Relaxed surfaces of Mn5Pt7 (Pmmm)

Miller indices refer to the conventional cell with roughly a = 3.9 Å, b = 3.9 Å, c = 11.9 Å. A slab's termination, or an adsorbate's site, needn't be the most stable one. Unless it was free, the lattice is the bulk crystal's, which may come from another functional.

A (001) slab (10 Mn and 14 Pt atoms, net moment 1.1 μB), relaxed in r2SCAN with the first 12 atoms held:
24
Lattice="3.8321 0 0 0 3.8698 0 0 0 36.3266" pbc="T T F"
Mn 1.916 1.935 13.143
Pt 0 0 13.168
Pt 1.916 0 15.169
Mn 0 1.935 15.154
Mn 0 0 17.165
Pt 1.916 1.935 17.165
Pt 1.916 0 19.161
Mn 0 1.935 19.177
Pt 0 0 21.163
Mn 1.916 1.935 21.188
Pt 1.916 0 23.176
Pt 0 1.935 23.176
Mn 0 1.935 7.081
Pt 1.916 0 7.235
Pt 0 0 9.118
Mn 1.916 1.935 9.204
Pt 1.916 0 11.153
Pt 0 1.935 11.158
Mn 1.916 1.935 25.134
Pt 0 0 25.199
Pt 1.916 0 27.187
Mn 0 1.935 27.167
Pt 1.916 1.935 29.093
Mn 0 0 29.253

A (111) slab (40 Mn and 56 Pt atoms), relaxed in r2SCAN:
96
Lattice="5.4462 0 0 -0.0533 24.6519 0 0 0 24.0242" pbc="T T F"
Mn 1.261 2.83 7.235
Mn 2.772 8.981 7.212
Mn 3.958 15.156 7.235
Mn 0.022 21.307 7.212
Pt 0.078 9.038 7.327
Pt 2.775 21.364 7.327
Pt 4.011 2.777 7.362
Pt 1.261 15.103 7.362
Mn 2.663 0.535 8.004
Pt 1.342 6.824 8.001
Pt 4.086 6.804 8.022
Mn 5.359 12.861 8.004
Pt 1.336 19.13 8.022
Pt 4.039 19.15 8.001
Pt 5.366 0.583 8.065
Pt 2.616 12.909 8.065
Pt 2.621 4.582 8.72
Pt 5.317 16.908 8.72
Mn 5.389 4.628 8.873
Mn 1.334 10.678 8.923
Pt 4.028 10.715 8.856
Mn 2.639 16.954 8.873
Pt 1.278 23.041 8.856
Mn 4.03 23.004 8.923
Mn 4.12 2.238 9.842
Pt 1.425 2.282 9.819
Mn -0.011 8.368 9.837
Mn 1.37 14.564 9.842
Pt 4.121 14.608 9.819
Mn 2.686 20.694 9.837
Pt 2.718 8.442 9.862
Pt -0.032 20.768 9.862
Mn 0.021 0.008 10.681
Pt 1.35 6.149 10.692
Pt 4.057 6.137 10.691
Mn 2.717 12.334 10.681
Pt 5.419 12.322 10.683
Pt 1.307 18.463 10.691
Pt 4.046 18.475 10.692
Pt 2.669 24.648 10.683
Pt -0.005 3.891 11.535
Mn 2.725 3.935 11.517
Mn 4.065 10.069 11.538
Pt 2.692 16.217 11.535
Mn -0.025 16.261 11.517
Mn 1.316 22.395 11.538
Pt 1.338 10.089 11.575
Pt 4.034 22.415 11.575
Pt 4.108 1.635 12.449
Pt 1.359 13.961 12.449
Mn 1.381 1.655 12.487
Pt 0.005 7.833 12.489
Mn 2.721 7.79 12.507
Mn 4.077 13.981 12.487
Mn -0.029 20.116 12.507
Pt 2.701 20.159 12.489
Pt 1.389 5.588 13.333
Pt 4.097 5.575 13.332
Mn -0.021 11.716 13.343
Pt 2.724 11.728 13.341
Pt 1.347 17.901 13.332
Pt 4.086 17.914 13.333
Mn 2.676 24.042 13.343
Pt -0.026 24.054 13.341
Pt 2.728 3.283 14.162
Mn 0.011 3.356 14.187
Pt 4.021 9.442 14.205
Mn 1.327 9.486 14.183
Pt -0.021 15.608 14.162
Mn 2.707 15.682 14.187
Pt 1.272 21.768 14.205
Mn 4.023 21.812 14.183
Mn 4.112 1.046 15.101
Mn 1.363 13.372 15.101
Pt 1.418 1.009 15.168
Mn 0.058 7.096 15.152
Pt 4.115 13.335 15.168
Mn 2.754 19.422 15.152
Pt 2.825 7.142 15.304
Pt 0.075 19.468 15.304
Pt 1.36 4.921 16.002
Pt 4.104 4.9 16.023
Pt 0.08 11.141 15.959
Mn 2.784 11.189 16.02
Pt 1.354 17.226 16.023
Pt 4.057 17.246 16.002
Mn 0.034 23.515 16.02
Pt 2.776 23.467 15.959
Pt 5.368 2.686 16.697
Pt 1.435 8.948 16.663
Pt 2.618 15.012 16.697
Pt 4.132 21.273 16.663
Mn 2.674 2.743 16.812
Mn 4.185 8.894 16.789
Mn 5.371 15.069 16.812
Mn 1.435 21.22 16.789

A (110) slab (40 Mn and 56 Pt atoms, net moment 0.1 μB), relaxed in r2SCAN with the first 36 atoms held:
96
Lattice="5.4462 0 0 0 24.0428 0 0 0 27.8947" pbc="T T F"
Mn 0.053 0 12.586
Pt 2.776 0 12.586
Pt 0.053 3.997 12.586
Mn 2.776 4.022 12.586
Pt 0.053 8.024 12.586
Mn 2.776 7.999 12.586
Mn 0.053 12.021 12.586
Pt 2.776 12.021 12.586
Pt 0.053 16.019 12.586
Mn 2.776 16.044 12.586
Pt 0.053 20.045 12.586
Mn 2.776 20.021 12.586
Mn 1.428 2.011 13.947
Pt 4.151 1.996 13.947
Pt 1.428 6.011 13.947
Pt 4.151 6.011 13.947
Mn 1.428 10.01 13.947
Pt 4.151 10.025 13.947
Mn 1.428 14.033 13.947
Pt 4.151 14.018 13.947
Pt 1.428 18.032 13.947
Pt 4.151 18.032 13.947
Mn 1.428 22.031 13.947
Pt 4.151 22.047 13.947
Pt 0.08 0 15.309
Mn 2.803 0 15.309
Mn 0.08 4.022 15.309
Pt 2.803 3.997 15.309
Mn 0.08 7.999 15.309
Pt 2.803 8.024 15.309
Pt 0.08 12.021 15.309
Mn 2.803 12.021 15.309
Mn 0.08 16.044 15.309
Pt 2.803 16.019 15.309
Mn 0.08 20.021 15.309
Pt 2.803 20.045 15.309
Mn 5.24 0.041 7.257
Pt 2.492 0.041 7.424
Mn 1.442 21.988 8.544
Mn 1.43 2.122 8.565
Pt 4.145 2.083 8.639
Pt 4.159 22.028 8.62
Pt 0.128 0.022 9.841
Mn 0.059 19.967 9.849
Mn 2.828 0.018 9.938
Mn 0.026 4.139 9.872
Pt 2.766 4.062 9.894
Mn 0.136 16.057 9.943
Pt 2.787 20.052 9.859
Pt 2.864 15.937 10.043
Pt 4.175 18.05 11.079
Pt 1.453 18.062 11.144
Pt 1.417 6.011 11.223
Pt 4.103 6.022 11.203
Mn 4.077 13.963 11.218
Pt 1.406 2.001 11.26
Mn 4.145 2.044 11.258
Mn 4.132 10.01 11.295
Pt 1.358 13.991 11.293
Mn 4.141 22.014 11.251
Pt 1.396 22.053 11.252
Pt 1.402 10.027 11.404
Pt 1.449 2.007 16.601
Pt 1.428 6.008 16.636
Pt 4.155 5.997 16.638
Pt 1.443 18.003 16.636
Pt 4.175 18.017 16.644
Pt 1.487 22.057 16.597
Mn 4.207 1.973 16.675
Pt 1.456 10.029 16.658
Mn 4.167 10 16.706
Pt 1.439 14.034 16.667
Mn 4.161 14.066 16.663
Mn 4.229 22.081 16.68
Pt 0.038 20.154 17.936
Pt 0 3.933 17.974
Mn 2.802 7.944 17.989
Pt 0.08 8.031 17.994
Mn 0.077 11.998 17.994
Pt 2.799 12.004 18.035
Mn 2.768 20.056 18.036
Mn 2.716 3.991 18.053
Pt 0.113 16.01 18.139
Mn 2.837 16.112 18.112
Pt 4.082 5.927 19.339
Pt 4.169 14.006 19.297
Pt 1.489 18.131 19.273
Pt 4.175 18.128 19.275
Pt 1.366 5.921 19.361
Mn 1.472 9.964 19.392
Mn 1.459 14.086 19.381
Pt 4.185 9.987 19.472
Pt 2.669 7.942 20.541
Pt 0.386 12.043 20.531
Mn 5.407 7.87 20.65
Mn 3.041 12.022 20.697

A (100) slab (30 Mn and 42 Pt atoms), relaxed in r2SCAN with the first 24 atoms held:
72
Lattice="3.8321 0 0 0 24.0428 0 0 0 23.9545" pbc="T T F"
Pt 1.916 0 11.01
Mn 0 2.011 11.01
Mn 1.916 4.022 11.01
Pt 0 6.011 11.01
Mn 1.916 7.999 11.01
Mn 0 10.01 11.01
Pt 1.916 12.021 11.01
Mn 0 14.033 11.01
Mn 1.916 16.044 11.01
Pt 0 18.032 11.01
Mn 1.916 20.021 11.01
Mn 0 22.031 11.01
Mn 0 0 12.945
Pt 1.916 1.996 12.945
Pt 0 3.997 12.945
Pt 1.916 6.011 12.945
Pt 0 8.024 12.945
Pt 1.916 10.025 12.945
Mn 0 12.021 12.945
Pt 1.916 14.018 12.945
Pt 0 16.019 12.945
Pt 1.916 18.032 12.945
Pt 0 20.045 12.945
Pt 1.916 22.047 12.945
Pt 0 6.011 7.118
Pt 0 18.032 7.118
Pt 1.916 0 7.183
Mn 0 1.899 7.208
Mn 1.916 4.196 7.159
Mn 1.916 7.826 7.159
Mn 0 10.123 7.208
Pt 1.916 12.021 7.183
Mn 0 13.92 7.208
Mn 1.916 16.217 7.159
Mn 1.916 19.847 7.159
Mn 0 22.144 7.208
Pt 0 3.981 9.019
Pt 0 8.041 9.019
Pt 0 16.002 9.019
Pt 0 20.062 9.019
Mn 0 0 9.1
Pt 1.916 2.02 9.076
Pt 1.916 6.011 9.099
Pt 1.916 10.001 9.076
Mn 0 12.021 9.1
Pt 1.916 14.042 9.076
Pt 1.916 18.032 9.099
Pt 1.916 22.022 9.076
Pt 1.916 0 14.903
Mn 0 2.029 14.885
Mn 1.916 4.067 14.895
Pt 0 6.011 14.882
Mn 1.916 7.955 14.895
Mn 0 9.992 14.885
Pt 1.916 12.021 14.903
Mn 0 14.051 14.885
Mn 1.916 16.088 14.895
Pt 0 18.032 14.882
Mn 1.916 19.976 14.895
Mn 0 22.013 14.885
Pt 1.916 2.025 16.702
Pt 0 3.996 16.748
Pt 0 8.026 16.748
Pt 1.916 9.997 16.702
Pt 1.916 14.046 16.702
Pt 0 16.017 16.748
Pt 0 20.047 16.748
Pt 1.916 22.018 16.702
Pt 1.916 6.011 16.786
Pt 1.916 18.032 16.786
Mn 0 0 16.859
Mn 0 12.021 16.859

A (010) slab (30 Mn and 42 Pt atoms), relaxed in r2SCAN with the first 24 atoms held:
72
Lattice="3.8698 0 0 0 24.0428 0 0 0 23.8603" pbc="T T F"
Pt 1.935 0 10.972
Pt 0 1.996 10.972
Mn 1.935 4.022 10.972
Pt 0 6.011 10.972
Mn 1.935 7.999 10.972
Pt 0 10.025 10.972
Pt 1.935 12.021 10.972
Pt 0 14.018 10.972
Mn 1.935 16.044 10.972
Pt 0 18.032 10.972
Mn 1.935 20.021 10.972
Pt 0 22.047 10.972
Mn 0 0 12.888
Mn 1.935 2.011 12.888
Pt 0 3.997 12.888
Pt 1.935 6.011 12.888
Pt 0 8.024 12.888
Mn 1.935 10.01 12.888
Mn 0 12.021 12.888
Mn 1.935 14.033 12.888
Pt 0 16.019 12.888
Pt 1.935 18.032 12.888
Pt 0 20.045 12.888
Mn 1.935 22.031 12.888
Mn 1.935 4.088 7.073
Pt 0 6.011 7.124
Mn 1.935 7.934 7.073
Mn 1.935 16.109 7.073
Pt 0 18.032 7.124
Mn 1.935 19.955 7.073
Pt 1.935 0 7.263
Pt 0 1.983 7.267
Pt 0 10.039 7.267
Pt 1.935 12.021 7.263
Pt 0 14.004 7.267
Pt 0 22.06 7.267
Mn 1.935 2.022 9.041
Pt 0 4.002 9.022
Pt 1.935 6.011 9.039
Pt 0 8.019 9.022
Mn 1.935 9.999 9.041
Mn 1.935 14.043 9.041
Pt 0 16.024 9.022
Pt 1.935 18.032 9.039
Pt 0 20.04 9.022
Mn 1.935 22.021 9.041
Mn 0 0 9.061
Mn 0 12.021 9.061
Pt 0 2.001 14.817
Mn 1.935 4.071 14.81
Pt 0 6.011 14.809
Mn 1.935 7.95 14.81
Pt 0 10.02 14.817
Pt 0 14.023 14.817
Mn 1.935 16.093 14.81
Pt 0 18.032 14.809
Mn 1.935 19.972 14.81
Pt 0 22.042 14.817
Pt 1.935 0 14.864
Pt 1.935 12.021 14.864
Mn 0 0 16.567
Mn 0 12.021 16.567
Mn 1.935 2.205 16.697
Pt 0 4.01 16.674
Pt 1.935 6.011 16.728
Pt 0 8.011 16.674
Mn 1.935 9.816 16.697
Mn 1.935 14.226 16.697
Pt 0 16.032 16.674
Pt 1.935 18.032 16.728
Pt 0 20.033 16.674
Mn 1.935 21.838 16.697

A (102) slab (40 Mn and 56 Pt atoms), relaxed in r2SCAN with the first 38 atoms held:
96
Lattice="3.8321 0 0 0 28.5948 0 0 0 26.757" pbc="T T F"
Mn 1.916 14.058 10.944
Mn 1.916 28.355 10.944
Pt 1.916 2.511 11.474
Pt 0 9.646 11.484
Pt 1.916 16.809 11.474
Pt 0 23.943 11.484
Pt 1.916 5.237 12.021
Pt 0 12.386 12.021
Pt 1.916 19.534 12.021
Pt 0 26.683 12.021
Pt 0 0.829 12.558
Pt 1.916 7.963 12.567
Pt 0 15.126 12.558
Pt 1.916 22.26 12.567
Mn 0 3.546 13.109
Mn 1.916 10.714 13.097
Mn 0 17.843 13.109
Mn 1.916 25.011 13.097
Mn 0 6.284 13.648
Pt 1.916 13.433 13.648
Mn 0 20.582 13.648
Pt 1.916 27.731 13.648
Mn 1.916 1.855 14.198
Mn 0 9.023 14.186
Mn 1.916 16.152 14.198
Mn 0 23.321 14.186
Pt 1.916 4.606 14.728
Pt 0 11.74 14.737
Pt 1.916 18.903 14.728
Pt 0 26.038 14.737
Pt 0 0.183 15.274
Pt 1.916 7.332 15.274
Pt 0 14.481 15.274
Pt 1.916 21.629 15.274
Pt 0 2.923 15.811
Pt 1.916 10.058 15.821
Pt 0 17.221 15.811
Pt 1.916 24.355 15.821
Mn 0 1.949 7.3
Pt 1.916 9.187 7.284
Mn 0 16.246 7.3
Pt 1.916 23.484 7.284
Mn 0 4.919 7.786
Mn 1.916 11.93 7.767
Mn 0 19.217 7.786
Mn 1.916 26.227 7.767
Pt 1.916 0.449 8.309
Pt 0 7.56 8.294
Pt 1.916 14.746 8.309
Pt 0 21.857 8.294
Pt 1.916 3.198 8.592
Pt 1.916 17.495 8.592
Pt 0 10.333 8.695
Pt 0 24.63 8.695
Pt 1.916 5.874 9.317
Pt 0 13.039 9.279
Pt 1.916 20.171 9.317
Pt 0 27.337 9.279
Mn 0 1.456 9.885
Mn 1.916 8.624 9.851
Mn 0 15.754 9.885
Mn 1.916 22.921 9.851
Mn 0 4.169 10.395
Pt 1.916 11.324 10.386
Mn 0 18.466 10.395
Pt 1.916 25.622 10.386
Mn 0 6.927 10.95
Mn 0 21.225 10.95
Mn 0 5.638 16.342
Mn 1.916 12.837 16.331
Mn 0 19.936 16.342
Mn 1.916 27.134 16.331
Pt 1.916 1.237 16.909
Mn 0 8.404 16.896
Pt 1.916 15.534 16.909
Mn 0 22.702 16.896
Mn 1.916 3.895 17.499
Mn 0 11.078 17.496
Mn 1.916 18.192 17.499
Mn 0 25.375 17.496
Pt 1.916 6.701 18.011
Pt 1.916 20.998 18.011
Pt 0 13.872 18.086
Pt 0 28.169 18.086
Pt 0 2.319 18.621
Pt 1.916 9.429 18.577
Pt 0 16.617 18.621
Pt 1.916 23.727 18.577
Pt 0 4.972 18.891
Pt 1.916 12.122 18.878
Pt 0 19.269 18.891
Pt 1.916 26.42 18.878
Mn 1.916 0.667 19.499
Mn 0 7.757 19.473
Mn 1.916 14.965 19.499
Mn 0 22.054 19.473

A (011) slab (30 Mn and 42 Pt atoms), relaxed in r2SCAN with the first 28 atoms held:
72
Lattice="3.8698 0 0 0 25.2349 0 0 0 25.2264" pbc="T T F"
Mn 1.935 4.414 10.791
Mn 1.935 10.701 10.784
Mn 1.935 17.032 10.791
Mn 1.935 23.318 10.784
Mn 0 0 11.395
Pt 0 6.309 11.395
Mn 0 12.617 11.395
Pt 0 18.926 11.395
Mn 1.935 1.916 12.006
Mn 1.935 8.203 11.999
Mn 1.935 14.534 12.006
Mn 1.935 20.821 11.999
Pt 0 3.809 12.609
Pt 0 10.134 12.614
Pt 0 16.426 12.609
Pt 0 22.751 12.614
Pt 1.935 5.727 13.221
Pt 1.935 12.035 13.221
Pt 1.935 18.344 13.221
Pt 1.935 24.653 13.221
Pt 0 1.32 13.827
Pt 0 7.645 13.832
Pt 0 13.937 13.827
Pt 0 20.262 13.832
Mn 1.935 3.25 14.442
Mn 1.935 9.537 14.435
Mn 1.935 15.868 14.442
Mn 1.935 22.155 14.435
Mn 1.935 5.854 7.171
Mn 1.935 18.471 7.171
Pt 0 7.514 7.767
Pt 0 20.131 7.767
Mn 0 0.991 7.924
Mn 0 13.609 7.924
Mn 1.935 9.325 8.28
Mn 1.935 21.942 8.28
Mn 1.935 3.136 8.416
Mn 1.935 15.754 8.416
Pt 0 4.923 8.76
Pt 0 17.54 8.76
Pt 0 11.247 9.053
Pt 0 23.864 9.053
Pt 1.935 0.567 9.534
Pt 1.935 13.185 9.534
Pt 1.935 6.864 9.59
Pt 1.935 19.481 9.59
Pt 0 2.513 10.162
Pt 0 8.807 10.179
Pt 0 15.131 10.162
Pt 0 21.424 10.179
Pt 0 5.092 15.038
Mn 0 11.421 15.024
Pt 0 17.709 15.038
Mn 0 24.038 15.024
Mn 1.935 6.964 15.636
Mn 1.935 19.581 15.636
Mn 1.935 0.841 15.684
Mn 1.935 13.458 15.684
Pt 0 2.653 16.313
Pt 0 8.985 16.277
Pt 0 15.271 16.313
Pt 0 21.603 16.277
Pt 1.935 10.863 16.792
Pt 1.935 23.481 16.792
Pt 1.935 4.555 16.862
Pt 1.935 17.172 16.862
Pt 0 0.132 17.211
Pt 0 12.749 17.211
Pt 0 6.497 17.395
Pt 0 19.114 17.395
Mn 1.935 8.315 17.929
Mn 1.935 20.932 17.929
